Relaxed structures from a DFT study of the aqueous cleavage of the Ge-H bond of GeH(GeH3)2-H (a cluster model of germanium) by F⁻; 6 further explicit waters

They can include metastable forms and fragments. Learned potentials proposed many of the starting structures.

The reactants' complex (1 F, 3 Ge, 20 H and 6 O atoms, charge -1, singlet), relaxed in B3LYP-D4 in a continuum of water:
30
pbc="F F F"
Ge 1.17 2.518 -0.817
Ge -0.522 1.366 -2.14
Ge -2.764 1.988 -1.423
H -0.331 -0.161 -2.028
F 1.472 -0.797 1.824
O -0.964 0.065 1.494
O 0.631 -3.326 2.118
O 2.929 1.249 2.572
O -2.245 -1.657 -0.182
O -0.04 -3.305 -0.666
O 2.036 -1.424 -0.653
H 1.283 3.992 -1.263
H 2.558 1.861 -0.965
H 0.791 2.507 0.679
H -0.339 1.741 -3.629
H -3.838 1.093 -2.078
H -3.056 3.452 -1.817
H -2.903 1.871 0.108
H -0.021 -0.23 1.617
H -2.911 -2.104 0.36
H 0.357 -3.476 1.188
H 0.968 -2.399 2.098
H 2.379 0.47 2.293
H 2.602 1.977 2.023
H 1.853 -1.133 0.281
H -1.806 -1.013 0.433
H -0.849 -2.755 -0.547
H 0.687 -2.649 -0.769
H -0.907 0.945 1.091
H 1.782 -0.668 -1.203

The products' complex (1 F, 3 Ge, 20 H and 6 O atoms, charge -1, singlet), relaxed in B3LYP-D4 in a continuum of water:
30
pbc="F F F"
Ge 1.983 1.32 2.239
Ge 0.437 0.124 0.793
Ge -1.503 -0.932 1.812
H -1.02 2.599 2.823
F 1.476 -1.704 1.602
O 0.514 0.999 -3.914
O 0.962 -3.328 -0.317
O -0.448 1.609 -0.111
O -1.527 0.29 -2.247
O -1.287 -2.427 -1.624
O 1.298 2.799 -1.845
H 3.449 1 1.871
H 1.794 2.852 2.142
H 1.77 0.911 3.712
H 0.993 -0.403 -0.538
H -2.811 -0.192 1.444
H -1.364 -0.897 3.35
H -1.66 -2.409 1.394
H -0.236 0.677 -3.346
H 1.128 0.251 -3.962
H 1.177 -2.73 0.463
H 0.788 -4.199 0.069
H -0.982 2.139 0.501
H -1.596 2.162 3.061
H -1.232 0.804 -1.453
H -1.415 -0.655 -1.995
H -0.475 -2.73 -1.141
H -2.01 -2.6 -1.002
H 0.675 2.446 -1.162
H 1.123 2.224 -2.62

A reactant or product on its own (1 F, 12 H and 6 O atoms, charge -1, singlet), relaxed in B3LYP-D4 in a continuum of water:
19
pbc="F F F"
O -2.504 0.419 -0.472
O -0.022 -0.337 2.616
O 0.859 -2.107 -1.314
O -0.277 0.243 -2.132
O 1.153 1.683 -0.212
O 2.079 -0.794 0.845
F -1.027 1.619 1.264
H -1.979 0.919 0.222
H -3.196 1.032 -0.761
H -0.461 0.414 2.117
H -0.681 -1.047 2.638
H 0.432 -1.293 -1.69
H 1.475 -2.407 -1.999
H 0.292 0.819 -1.568
H -1.143 0.266 -1.66
H 1.617 0.889 0.135
H 0.336 1.733 0.354
H 1.352 -0.727 1.509
H 1.696 -1.323 0.109
